Relaxed structures: Pm-3m CoGa(110) on Fm-3m GeTe(100)

3 cells of CoGa(110) on 2 of GeTe(100), with [1-10] along [011]; the film is strained by +4.8% and −1.2% in the plane and −0.6% along its normal. The learned potential PET-MAD placed the film on the substrate, for up to three pairs of terminations. DFT then relaxed up to 6 Å on each side of the interface, with the rest of the substrate held and the rest of the film rigid, and the same atoms of each slab alone.

The interface (18 Co, 18 Ga, 16 Ge and 16 Te atoms), relaxed in r2SCAN+rVV10:
68
Lattice="4.2036 0 0 0 8.4071 0 0 0 48" pbc="T T F"
Te 0.001 4.084 7.253
Te 0.001 8.287 7.253
Ge 2.103 2.269 7.425
Ge 2.103 6.472 7.425
Ge 4.2 0.091 10.088
Ge 4.2 4.295 10.088
Te 2.103 2.001 10.207
Te 2.103 6.205 10.207
Te 0 0 13.23
Ge 2.102 2.102 13.23
Te 0 4.204 13.23
Ge 2.102 6.305 13.23
Ge 0 0 16.202
Te 2.102 2.102 16.202
Ge 0 4.204 16.202
Te 2.102 6.305 16.202
Te 0 0 19.175
Ge 2.102 2.102 19.175
Te 0 4.204 19.175
Ge 2.102 6.305 19.175
Ge 0 0 22.147
Te 2.102 2.102 22.147
Ge 0 4.204 22.147
Te 2.102 6.305 22.147
Ge 2.122 6.084 24.935
Ge 2.116 1.876 24.967
Te 4.197 4.183 25.025
Te 4.194 8.39 25.039
Te 2.281 2.149 28.065
Ge 0.514 0.138 28.444
Ge 0.509 4.151 28.43
Te 2.209 6.347 28.461
Co 1.562 2.131 30.603
Ga 3.586 0.72 30.713
Ga 3.589 3.546 30.707
Co 1.47 4.952 30.677
Co 1.468 7.724 30.684
Ga 3.65 6.337 30.779
Ga 1.519 0.737 32.645
Ga 1.52 3.529 32.642
Co 3.64 2.134 32.689
Co 3.617 4.93 32.73
Ga 1.526 6.336 32.688
Co 3.616 7.742 32.732
Ga 3.613 0.738 34.685
Co 1.512 2.134 34.657
Ga 3.613 3.529 34.684
Co 1.51 4.928 34.669
Ga 3.612 6.336 34.695
Co 1.51 7.745 34.67
Ga 1.511 0.732 36.674
Co 3.613 2.133 36.657
Ga 1.511 3.535 36.674
Co 3.613 4.935 36.657
Ga 1.511 6.337 36.674
Co 3.613 7.737 36.657
Co 1.509 2.132 38.623
Co 1.509 4.934 38.623
Co 1.509 7.737 38.623
Ga 3.611 0.733 38.656
Ga 3.611 3.535 38.656
Ga 3.611 6.337 38.656
Co 3.61 2.133 40.541
Co 3.61 4.935 40.541
Co 3.61 7.737 40.541
Ga 1.51 0.731 40.781
Ga 1.51 3.533 40.781
Ga 1.51 6.336 40.781

The strained slab of Pm-3m CoGa(110) alone (18 Co and 18 Ga atoms), relaxed in r2SCAN+rVV10:
36
Lattice="4.2036 0 0 0 8.4071 0 0 0 24" pbc="T T F"
Ga 3.63 0.732 6.896
Ga 3.629 3.535 6.894
Ga 3.629 6.337 6.894
Co 1.526 2.134 7.136
Co 1.525 4.935 7.136
Co 1.526 7.736 7.136
Ga 1.529 0.733 9.02
Ga 1.529 3.535 9.022
Ga 1.529 6.337 9.021
Co 3.631 2.132 9.053
Co 3.63 4.935 9.053
Co 3.631 7.738 9.052
Ga 3.633 0.732 11.002
Co 1.533 2.134 11.02
Ga 3.634 3.535 11.002
Co 1.531 4.936 11.02
Ga 3.634 6.338 11.001
Co 1.531 7.738 11.02
Ga 1.536 0.733 13
Co 3.637 2.133 12.982
Ga 1.536 3.535 13
Co 3.637 4.936 12.982
Ga 1.536 6.338 13
Co 3.637 7.738 12.982
Co 1.533 2.132 14.949
Co 1.533 4.935 14.949
Co 1.533 7.737 14.949
Ga 3.635 0.733 14.982
Ga 3.635 3.535 14.982
Ga 3.635 6.338 14.982
Co 3.634 2.133 16.866
Co 3.634 4.936 16.866
Co 3.634 7.738 16.866
Ga 1.534 0.732 17.106
Ga 1.534 3.534 17.106
Ga 1.534 6.336 17.106
